Relaxed structures: Pm-3m BaZrO3(100) on R-3c InF3(11-20)

5 cells of BaZrO3(100) on 2 of InF3(11-20), with [011] along [1-10-1]; the film is strained by +2.4% and −3.4% in the plane and +0.5% along its normal. The learned potential PET-MAD placed the film on the substrate, for up to three pairs of terminations. DFT then relaxed up to 6 Å on each side of the interface, with the rest of the substrate held and the rest of the film rigid, and the same atoms of each slab alone.

The interface (25 Ba, 96 F, 32 In, 75 O and 25 Zr atoms), relaxed in r2SCAN+rVV10:
253
Lattice="5.7461 0 0 2.5005 15.1379 0 0 0 56" pbc="T T F"
F 3.531 0.507 7.153
F 4.781 8.075 7.153
F 2.766 3.134 7.269
F 4.016 10.703 7.269
F 3.808 5.659 8.32
F 5.059 13.228 8.32
In 4.289 7.566 8.944
In 5.54 15.135 8.944
In 3.325 3.781 8.997
In 4.576 11.35 8.997
F 3.219 1.873 9.854
F 1.592 4.413 9.921
F 6.029 6.965 9.885
F 4.469 9.441 9.854
F 2.842 11.982 9.921
F 7.279 14.534 9.885
F 3.035 7.103 10.531
F 4.285 14.672 10.531
F 4.576 4.265 10.579
F 5.826 11.834 10.579
F 0.319 1.905 10.777
F 1.57 9.474 10.777
In 0.036 0.006 11.575
In 6.333 3.791 11.605
In 1.286 7.575 11.575
In 7.583 11.36 11.605
F 6.682 5.687 12.369
F 7.933 13.256 12.369
F 3.984 0.559 12.475
F 2.4 3.23 12.468
F 5.234 8.128 12.475
F 3.65 10.799 12.468
F 1.115 0.599 13.23
F 2.366 8.168 13.23
F 5.269 3.182 13.259
F 3.811 5.677 13.345
F 6.519 10.751 13.259
F 5.061 13.246 13.345
In 2.873 0 14.15
In 3.498 3.785 14.15
In 4.123 7.569 14.15
In 4.748 11.353 14.15
F 3.186 1.892 14.956
F 1.705 4.384 15.018
F 5.916 6.969 15.018
F 4.436 9.461 14.956
F 2.956 11.953 15.018
F 7.166 14.538 15.018
F 4.579 4.384 15.824
F 3.043 6.969 15.824
F 5.829 11.953 15.824
F 4.293 14.538 15.824
F 0.313 1.892 15.886
F 1.563 9.461 15.886
In 0 0 16.692
In 0.625 3.785 16.692
In 1.25 7.569 16.692
In 1.875 11.353 16.692
F 0.938 5.677 17.497
F 2.188 13.246 17.497
F 3.953 0.6 17.56
F 2.418 3.185 17.56
F 5.204 8.169 17.56
F 3.668 10.754 17.56
F 1.08 0.6 18.365
F 5.291 3.185 18.365
F 3.811 5.677 18.428
F 2.33 8.169 18.365
F 6.541 10.754 18.365
F 5.061 13.246 18.428
In 2.873 0 19.233
In 3.498 3.785 19.233
In 4.123 7.569 19.233
In 4.748 11.353 19.233
F 3.186 1.892 20.039
F 4.436 9.461 20.039
F 1.705 4.384 20.101
F 5.916 6.969 20.101
F 2.956 11.953 20.101
F 7.166 14.538 20.101
F 4.579 4.384 20.907
F 3.043 6.969 20.907
F 5.829 11.953 20.907
F 4.293 14.538 20.907
F 0.313 1.892 20.969
F 1.563 9.461 20.969
In 0 0 21.775
In 0.625 3.785 21.775
In 1.25 7.569 21.775
In 1.875 11.353 21.775
F 2.458 3.138 22.475
F 1.032 5.657 22.568
F 5.202 8.136 22.602
F 2.222 13.242 22.565
F 3.67 10.85 22.701
F 4.151 0.538 23.014
F 1.286 0.588 23.32
F 2.365 8.312 23.343
F 3.962 5.665 23.378
F 6.509 10.799 23.441
F 5.303 3.204 23.496
F 5.215 13.264 23.804
In 3.416 3.827 24.134
In 4.085 7.588 24.251
In 4.745 11.362 24.407
In 2.879 0.035 24.614
F 1.539 4.353 24.888
F 2.949 2.055 25.134
F 4.606 9.415 25.059
F 5.777 7.056 25.299
F 2.908 11.679 25.344
F 2.672 6.713 25.438
F 3.778 14.609 25.78
F 4.258 4.363 25.951
F 6.783 14.648 26.075
F 5.853 11.668 26.181
In 6.14 3.796 26.447
F 2.324 9.27 26.417
F 5.609 1.818 26.478
In 1.352 7.472 26.886
In 1.885 11.185 27.102
F 6.257 5.644 27.423
In 2.689 15.072 27.496
F 3.23 12.815 27.647
F 5.899 8.944 27.731
F 3.05 6.823 27.883
F 2.177 0.565 27.981
F 1.433 3.278 28.062
O 7.419 11.112 29.119
O 7.533 14.451 29.23
O 4.761 2.09 29.733
Zr 3.298 0.654 29.831
Zr 3.278 6.502 29.938
Zr 6.028 9.478 29.878
Zr 3.25 12.588 29.851
Zr 6.203 3.568 29.985
O 4.741 5.066 30.024
O 1.76 8.1 30
O 4.547 11.102 30.006
O 4.571 14.044 30.118
O 1.853 5.073 30.2
O 4.643 8.097 30.157
O 1.904 2.015 30.33
O 2.808 12.572 31.831
O 3.584 0.418 31.891
Ba 0.508 0.512 31.931
Ba 6.138 6.549 31.936
Ba 3.195 9.513 31.946
O 6.206 9.777 31.909
O 6.065 3.505 32.006
Ba 3.319 3.57 31.961
O 3.255 6.601 32.011
Ba 5.911 12.627 31.99
O 4.466 14.127 33.94
Zr 3.395 0.511 34.031
O 1.908 1.99 34.023
O 4.606 8.148 34.037
O 4.573 11.152 33.994
O 4.781 2.011 34.121
Zr 6.183 3.536 34.074
O 1.871 5.018 34.067
O 4.743 5.083 34.123
Zr 3.248 6.562 34.064
O 1.737 8.073 34.078
Zr 6.055 9.599 34.05
Zr 3.059 12.616 34.065
O 7.34 14.105 34.12
O 7.45 11.102 34.162
Ba 0.514 0.512 36.154
O 3.387 0.512 36.154
Ba 3.312 3.539 36.154
O 6.185 3.539 36.154
O 3.238 6.567 36.154
Ba 6.111 6.567 36.154
Ba 3.163 9.594 36.154
O 6.036 9.594 36.154
O 3.089 12.622 36.154
Ba 5.962 12.622 36.154
Zr 3.387 0.512 38.262
O 1.913 2.025 38.262
O 4.786 2.025 38.262
Zr 6.185 3.539 38.262
O 1.838 5.053 38.262
O 4.712 5.053 38.262
Zr 3.238 6.567 38.262
O 1.764 8.081 38.262
O 4.637 8.081 38.262
Zr 6.036 9.594 38.262
O 4.562 11.108 38.262
O 7.436 11.108 38.262
Zr 3.089 12.622 38.262
O 4.488 14.136 38.262
O 7.361 14.136 38.262
Ba 0.514 0.512 40.37
O 3.387 0.512 40.37
Ba 3.312 3.539 40.37
O 6.185 3.539 40.37
O 3.238 6.567 40.37
Ba 6.111 6.567 40.37
Ba 3.163 9.594 40.37
O 6.036 9.594 40.37
O 3.089 12.622 40.37
Ba 5.962 12.622 40.37
Zr 3.387 0.512 42.479
O 1.913 2.025 42.479
O 4.786 2.025 42.479
Zr 6.185 3.539 42.479
O 1.838 5.053 42.479
O 4.712 5.053 42.479
Zr 3.238 6.567 42.479
O 1.764 8.081 42.479
O 4.637 8.081 42.479
Zr 6.036 9.594 42.479
O 4.562 11.108 42.479
O 7.436 11.108 42.479
Zr 3.089 12.622 42.479
O 4.488 14.136 42.479
O 7.361 14.136 42.479
Ba 0.516 0.513 44.552
O 3.388 0.51 44.574
Ba 3.314 3.541 44.552
O 6.186 3.538 44.574
O 3.239 6.565 44.574
Ba 6.113 6.569 44.552
Ba 3.165 9.596 44.552
O 6.037 9.593 44.574
O 3.09 12.621 44.574
Ba 5.964 12.624 44.552
Zr 3.387 0.512 46.731
O 1.91 2.023 46.714
O 4.784 2.026 46.696
Zr 6.186 3.539 46.731
O 1.837 5.054 46.696
O 4.709 5.05 46.714
Zr 3.238 6.567 46.731
O 1.761 8.078 46.714
O 4.635 8.081 46.696
Zr 6.037 9.594 46.731
O 4.56 11.106 46.714
O 7.434 11.109 46.696
Zr 3.089 12.622 46.731
O 4.486 14.137 46.696
O 7.358 14.133 46.714
Ba 0.518 0.519 48.641
Ba 3.317 3.547 48.641
Ba 6.116 6.574 48.641
Ba 3.168 9.602 48.641
Ba 5.967 12.629 48.641
O 3.382 0.505 48.78
O 6.181 3.532 48.78
O 3.233 6.56 48.78
O 6.032 9.587 48.78
O 3.084 12.615 48.78

The strained slab of Pm-3m BaZrO3(100) alone (25 Ba, 75 O and 25 Zr atoms), relaxed in r2SCAN+rVV10:
125
Lattice="5.7461 0 0 2.5005 15.1379 0 0 0 32" pbc="T T F"
O 4.771 2.05 6.543
O 1.824 5.077 6.541
O 4.624 8.104 6.537
O 7.42 11.133 6.546
O 4.474 14.159 6.536
Zr 3.365 0.541 6.638
Zr 6.164 3.569 6.639
Zr 3.217 6.597 6.639
Zr 6.014 9.624 6.639
Zr 3.067 12.653 6.638
O 1.896 2.05 6.664
O 4.694 5.078 6.663
O 1.747 8.106 6.666
O 4.545 11.133 6.664
O 7.344 14.16 6.663
Ba 0.493 0.544 8.559
O 3.367 0.534 8.628
Ba 3.292 3.574 8.561
O 6.168 3.566 8.629
O 3.223 6.592 8.629
Ba 6.092 6.601 8.56
Ba 3.142 9.629 8.559
O 6.015 9.616 8.629
O 3.075 12.652 8.629
Ba 5.942 12.657 8.561
O 4.776 2.042 10.733
O 1.817 5.081 10.735
O 4.622 8.101 10.737
O 7.421 11.129 10.731
O 4.462 14.167 10.738
Zr 3.364 0.541 10.756
O 1.899 2.057 10.757
Zr 6.163 3.568 10.754
O 4.686 5.074 10.757
Zr 3.215 6.595 10.756
O 1.745 8.108 10.757
Zr 6.014 9.623 10.755
O 4.543 11.136 10.758
Zr 3.066 12.651 10.755
O 7.332 14.154 10.757
Ba 0.493 0.541 12.837
O 3.366 0.541 12.837
Ba 3.291 3.568 12.837
O 6.164 3.568 12.837
O 3.217 6.596 12.837
Ba 6.09 6.596 12.837
Ba 3.142 9.624 12.837
O 6.015 9.624 12.837
O 3.068 12.651 12.837
Ba 5.941 12.651 12.837
Zr 3.366 0.541 14.946
O 1.892 2.055 14.946
O 4.765 2.055 14.946
Zr 6.164 3.568 14.946
O 1.817 5.082 14.946
O 4.691 5.082 14.946
Zr 3.217 6.596 14.946
O 1.743 8.11 14.946
O 4.616 8.11 14.946
Zr 6.015 9.624 14.946
O 4.542 11.137 14.946
O 7.415 11.137 14.946
Zr 3.068 12.651 14.946
O 4.467 14.165 14.946
O 7.34 14.165 14.946
Ba 0.493 0.541 17.054
O 3.366 0.541 17.054
Ba 3.291 3.568 17.054
O 6.164 3.568 17.054
O 3.217 6.596 17.054
Ba 6.09 6.596 17.054
Ba 3.142 9.624 17.054
O 6.015 9.624 17.054
O 3.068 12.651 17.054
Ba 5.941 12.651 17.054
Zr 3.366 0.541 19.163
O 1.892 2.055 19.163
O 4.765 2.055 19.163
Zr 6.164 3.568 19.163
O 1.817 5.082 19.163
O 4.691 5.082 19.163
Zr 3.217 6.596 19.163
O 1.743 8.11 19.163
O 4.616 8.11 19.163
Zr 6.015 9.624 19.163
O 4.542 11.137 19.163
O 7.415 11.137 19.163
Zr 3.068 12.651 19.163
O 4.467 14.165 19.163
O 7.34 14.165 19.163
Ba 0.495 0.543 21.236
Ba 3.293 3.57 21.236
Ba 6.092 6.598 21.236
Ba 3.144 9.625 21.236
Ba 5.943 12.653 21.236
O 3.367 0.539 21.258
O 6.165 3.567 21.258
O 3.218 6.595 21.258
O 6.016 9.622 21.258
O 3.069 12.65 21.258
Zr 3.366 0.541 23.415
O 1.889 2.052 23.398
O 4.763 2.056 23.379
Zr 6.165 3.568 23.415
O 1.816 5.083 23.379
O 4.688 5.08 23.398
Zr 3.217 6.596 23.415
O 1.74 8.107 23.398
O 4.614 8.111 23.379
Zr 6.016 9.623 23.415
O 4.539 11.135 23.398
O 7.413 11.138 23.379
Zr 3.068 12.651 23.415
O 4.465 14.166 23.379
O 7.337 14.162 23.398
Ba 0.497 0.548 25.325
Ba 3.296 3.576 25.325
Ba 6.095 6.603 25.325
Ba 3.147 9.631 25.325
Ba 5.946 12.659 25.325
O 3.361 0.534 25.464
O 6.16 3.561 25.464
O 3.212 6.589 25.464
O 6.011 9.616 25.464
O 3.063 12.644 25.464

The interface (25 Ba, 96 F, 32 In, 75 O and 25 Zr atoms), relaxed in r2SCAN+rVV10:
253
Lattice="5.7461 0 0 2.5005 15.1379 0 0 0 56" pbc="T T F"
F 3.531 0.507 6.761
F 4.781 8.075 6.761
F 2.766 3.134 6.877
F 4.016 10.703 6.877
F 3.808 5.659 7.928
F 5.059 13.228 7.928
In 3.325 3.781 8.605
In 4.289 7.566 8.552
In 4.576 11.35 8.605
In 5.54 15.135 8.552
F 3.219 1.873 9.462
F 1.592 4.413 9.528
F 6.029 6.965 9.493
F 4.469 9.441 9.462
F 2.842 11.982 9.528
F 7.279 14.534 9.493
F 3.035 7.103 10.139
F 4.285 14.672 10.139
F 4.576 4.265 10.187
F 5.826 11.834 10.187
F 0.319 1.905 10.385
F 1.57 9.474 10.385
In 0.036 0.006 11.183
In 6.333 3.791 11.213
In 1.286 7.575 11.183
In 7.583 11.36 11.213
F 6.682 5.687 11.976
F 7.933 13.256 11.976
F 3.984 0.559 12.083
F 2.4 3.23 12.076
F 5.234 8.128 12.083
F 3.65 10.799 12.076
F 1.115 0.599 12.838
F 2.366 8.168 12.838
F 5.269 3.182 12.867
F 6.519 10.751 12.867
F 3.811 5.677 12.953
F 5.061 13.246 12.953
In 2.873 0 13.758
In 3.498 3.785 13.758
In 4.123 7.569 13.758
In 4.748 11.353 13.758
F 3.186 1.892 14.564
F 1.705 4.384 14.626
F 5.916 6.969 14.626
F 4.436 9.461 14.564
F 2.956 11.953 14.626
F 7.166 14.538 14.626
F 4.579 4.384 15.432
F 3.043 6.969 15.432
F 5.829 11.953 15.432
F 4.293 14.538 15.432
F 0.313 1.892 15.494
F 1.563 9.461 15.494
In 0 0 16.3
In 0.625 3.785 16.3
In 1.25 7.569 16.3
In 1.875 11.353 16.3
F 0.938 5.677 17.105
F 2.188 13.246 17.105
F 3.953 0.6 17.168
F 2.418 3.185 17.168
F 5.204 8.169 17.168
F 3.668 10.754 17.168
F 1.08 0.6 17.973
F 5.291 3.185 17.973
F 3.811 5.677 18.035
F 2.33 8.169 17.973
F 6.541 10.754 17.973
F 5.061 13.246 18.035
In 2.873 0 18.841
In 3.498 3.785 18.841
In 4.123 7.569 18.841
In 4.748 11.353 18.841
F 3.186 1.892 19.646
F 4.436 9.461 19.646
F 1.705 4.384 19.709
F 5.916 6.969 19.709
F 2.956 11.953 19.709
F 7.166 14.538 19.709
F 4.579 4.384 20.515
F 3.043 6.969 20.515
F 5.829 11.953 20.515
F 4.293 14.538 20.515
F 0.313 1.892 20.577
F 1.563 9.461 20.577
In 0 0 21.382
In 0.625 3.785 21.382
In 1.25 7.569 21.382
In 1.875 11.353 21.382
F 0.95 5.675 22.188
F 7.919 13.248 22.187
F 3.967 0.622 22.262
F 2.374 3.158 22.32
F 5.23 8.154 22.335
F 3.646 10.758 22.321
F 1.059 0.532 23.093
F 5.277 3.253 23.077
F 2.299 8.13 23.103
F 6.582 10.776 23.104
F 5.07 13.221 23.205
F 3.788 5.675 23.253
In 2.884 0.003 23.906
In 3.473 3.758 23.969
In 4.09 7.586 23.98
In 4.786 11.317 23.967
F 3.223 1.857 24.774
F 4.411 9.459 24.824
F 7.144 14.491 24.813
F 1.734 4.388 24.929
F 5.836 6.965 24.935
F 3.04 11.957 24.91
F 0.361 1.885 25.404
F 4.438 14.618 25.717
F 4.451 4.229 25.774
F 3.099 7.043 25.787
F 7.28 9.435 25.782
F 5.792 11.849 25.765
In 0.076 0.051 26.346
In 6.286 3.668 26.474
In 1.899 11.375 26.521
In 1.248 7.489 26.552
F 2.249 13.335 27.23
F 6.493 5.579 27.296
F 1.751 2.783 27.743
F 4.973 1.126 27.767
F 2.86 10.568 28.032
F 6.211 8.293 28.165
O 4.833 3.676 30.233
O 1.966 0.097 30.251
Ba 4.842 0.273 30.34
Ba 1.957 3.49 30.326
O 1.962 6.364 30.269
Ba 4.777 6.461 30.268
Ba 1.776 9.467 30.344
O 4.619 9.503 30.311
Ba 4.518 12.445 30.317
O 7.346 12.531 30.285
O 0.512 1.878 32.224
O 3.389 1.898 32.201
Zr 1.976 0.358 32.268
Zr 4.819 3.423 32.262
Zr 1.868 6.434 32.312
O 6.002 7.812 32.3
Zr 4.644 9.453 32.312
O 3.278 11.093 32.346
Zr 7.428 12.475 32.331
O 6.313 4.835 32.413
O 3.417 4.998 32.405
O 3.108 8.077 32.39
O 6.168 10.846 32.402
O 5.897 13.933 32.415
O 3.005 14.057 32.423
O 2 0.431 34.448
Ba 4.864 0.384 34.445
Ba 1.93 3.395 34.443
O 4.794 3.351 34.443
O 1.853 6.45 34.469
Ba 4.731 6.427 34.456
O 4.649 9.448 34.475
Ba 1.774 9.456 34.474
Ba 4.563 12.487 34.461
O 7.434 12.468 34.478
Zr 1.997 0.374 36.552
O 0.523 1.888 36.552
O 3.397 1.888 36.552
Zr 4.796 3.402 36.552
O 3.322 4.916 36.552
O 6.195 4.916 36.552
Zr 1.848 6.43 36.552
O 3.248 7.943 36.552
O 6.121 7.943 36.552
Zr 4.647 9.457 36.552
O 3.173 10.971 36.552
O 6.046 10.971 36.552
Zr 7.445 12.485 36.552
O 3.099 13.999 36.552
O 5.972 13.999 36.552
O 1.997 0.374 38.66
Ba 4.87 0.374 38.66
Ba 1.923 3.402 38.66
O 4.796 3.402 38.66
O 1.848 6.43 38.66
Ba 4.721 6.43 38.66
Ba 1.774 9.457 38.66
O 4.647 9.457 38.66
Ba 4.572 12.485 38.66
O 7.445 12.485 38.66
Zr 1.997 0.374 40.769
O 0.523 1.888 40.769
O 3.397 1.888 40.769
Zr 4.796 3.402 40.769
O 3.322 4.916 40.769
O 6.195 4.916 40.769
Zr 1.848 6.43 40.769
O 3.248 7.943 40.769
O 6.121 7.943 40.769
Zr 4.647 9.457 40.769
O 3.173 10.971 40.769
O 6.046 10.971 40.769
Zr 7.445 12.485 40.769
O 3.099 13.999 40.769
O 5.972 13.999 40.769
O 1.997 0.374 42.877
Ba 4.87 0.374 42.877
Ba 1.923 3.402 42.877
O 4.796 3.402 42.877
O 1.848 6.43 42.877
Ba 4.721 6.43 42.877
Ba 1.774 9.457 42.877
O 4.647 9.457 42.877
Ba 4.572 12.485 42.877
O 7.445 12.485 42.877
Zr 1.995 0.374 44.96
O 0.523 1.885 44.958
O 3.4 1.883 44.978
Zr 4.793 3.401 44.96
O 3.322 4.913 44.958
O 6.199 4.91 44.978
Zr 1.846 6.429 44.96
O 3.251 7.938 44.978
O 6.121 7.94 44.958
Zr 4.644 9.457 44.96
O 3.173 10.968 44.958
O 6.05 10.965 44.978
Zr 7.443 12.484 44.96
O 3.102 13.993 44.978
O 5.971 13.995 44.958
O 2.001 0.371 47.087
O 4.799 3.399 47.087
O 1.852 6.426 47.087
O 4.65 9.454 47.087
O 7.449 12.481 47.087
Ba 4.87 0.376 47.157
Ba 1.923 3.403 47.157
Ba 4.721 6.431 47.157
Ba 1.773 9.458 47.157
Ba 4.572 12.486 47.157
Zr 1.997 0.374 49.078
O 0.525 1.884 49.052
Zr 4.796 3.402 49.078
O 3.323 4.911 49.052
Zr 1.848 6.429 49.078
O 6.122 7.939 49.052
Zr 4.647 9.457 49.078
O 3.174 10.966 49.052
Zr 7.445 12.485 49.078
O 5.973 13.994 49.052
O 3.402 1.884 49.173
O 6.201 4.911 49.173
O 3.253 7.939 49.173
O 6.052 10.966 49.173
O 3.104 13.994 49.173

The strained slab of Pm-3m BaZrO3(100) alone (25 Ba, 75 O and 25 Zr atoms), relaxed in r2SCAN+rVV10:
125
Lattice="5.7461 0 0 2.5005 15.1379 0 0 0 32" pbc="T T F"
O 2.001 0.218 6.545
O 4.803 3.545 6.544
O 4.659 9.43 6.54
O 1.83 6.336 6.557
Ba 4.708 6.407 6.641
O 7.421 12.527 6.558
Ba 4.857 0.295 6.685
Ba 1.901 3.474 6.671
Ba 1.755 9.479 6.672
Ba 4.562 12.524 6.675
O 0.437 1.81 8.55
Zr 1.975 0.373 8.587
O 3.309 1.96 8.561
Zr 4.793 3.411 8.584
Zr 1.834 6.426 8.607
O 5.964 7.786 8.609
O 3.067 8.088 8.607
Zr 4.631 9.44 8.582
O 6.162 10.84 8.626
O 3.273 11.061 8.595
Zr 7.446 12.469 8.613
O 6.349 4.764 8.69
O 3.448 5.046 8.652
O 3.065 14.008 8.674
O 5.948 13.97 8.659
O 1.996 0.398 10.739
O 4.779 3.364 10.74
O 1.845 6.443 10.749
O 4.636 9.443 10.738
Ba 4.861 0.369 10.768
Ba 1.917 3.387 10.773
Ba 4.713 6.418 10.782
Ba 1.763 9.443 10.777
Ba 4.562 12.475 10.771
O 7.433 12.455 10.751
Zr 1.989 0.365 12.844
O 0.515 1.878 12.844
O 3.388 1.878 12.844
Zr 4.787 3.392 12.844
O 3.313 4.906 12.844
O 6.186 4.906 12.844
Zr 1.84 6.42 12.844
O 3.239 7.934 12.844
O 6.112 7.934 12.844
Zr 4.638 9.447 12.844
O 3.164 10.961 12.844
O 6.037 10.961 12.844
Zr 7.437 12.475 12.844
O 3.09 13.989 12.844
O 5.963 13.989 12.844
O 1.989 0.365 14.953
Ba 4.862 0.365 14.953
Ba 1.914 3.392 14.953
O 4.787 3.392 14.953
O 1.84 6.42 14.953
Ba 4.713 6.42 14.953
Ba 1.765 9.447 14.953
O 4.638 9.447 14.953
Ba 4.564 12.475 14.953
O 7.437 12.475 14.953
Zr 1.989 0.365 17.061
O 0.515 1.878 17.061
O 3.388 1.878 17.061
Zr 4.787 3.392 17.061
O 3.313 4.906 17.061
O 6.186 4.906 17.061
Zr 1.84 6.42 17.061
O 3.239 7.934 17.061
O 6.112 7.934 17.061
Zr 4.638 9.447 17.061
O 3.164 10.961 17.061
O 6.037 10.961 17.061
Zr 7.437 12.475 17.061
O 3.09 13.989 17.061
O 5.963 13.989 17.061
O 1.989 0.365 19.17
Ba 4.862 0.365 19.17
Ba 1.914 3.392 19.17
O 4.787 3.392 19.17
O 1.84 6.42 19.17
Ba 4.713 6.42 19.17
Ba 1.765 9.447 19.17
O 4.638 9.447 19.17
Ba 4.564 12.475 19.17
O 7.437 12.475 19.17
Zr 1.986 0.364 21.252
O 0.515 1.875 21.251
O 3.391 1.873 21.27
Zr 4.785 3.392 21.252
O 3.313 4.903 21.251
O 6.19 4.9 21.27
Zr 1.837 6.419 21.252
O 3.242 7.928 21.27
O 6.112 7.93 21.251
Zr 4.636 9.447 21.252
O 3.164 10.958 21.251
O 6.041 10.955 21.27
Zr 7.434 12.474 21.252
O 3.093 13.983 21.27
O 5.963 13.985 21.251
O 1.992 0.361 23.38
Ba 4.861 0.366 23.449
Ba 1.914 3.393 23.449
O 4.791 3.389 23.38
O 1.843 6.416 23.38
Ba 4.712 6.421 23.449
Ba 1.765 9.448 23.449
O 4.642 9.444 23.38
Ba 4.563 12.476 23.449
O 7.44 12.471 23.38
O 0.516 1.874 25.344
O 3.315 4.901 25.344
O 6.113 7.929 25.344
O 3.166 10.956 25.344
O 5.964 13.984 25.344
Zr 1.989 0.364 25.37
Zr 4.787 3.392 25.37
Zr 1.839 6.419 25.37
Zr 4.638 9.447 25.37
Zr 7.437 12.475 25.37
O 3.393 1.874 25.465
O 6.192 4.901 25.465
O 3.244 7.929 25.465
O 6.043 10.956 25.465
O 3.095 13.984 25.465
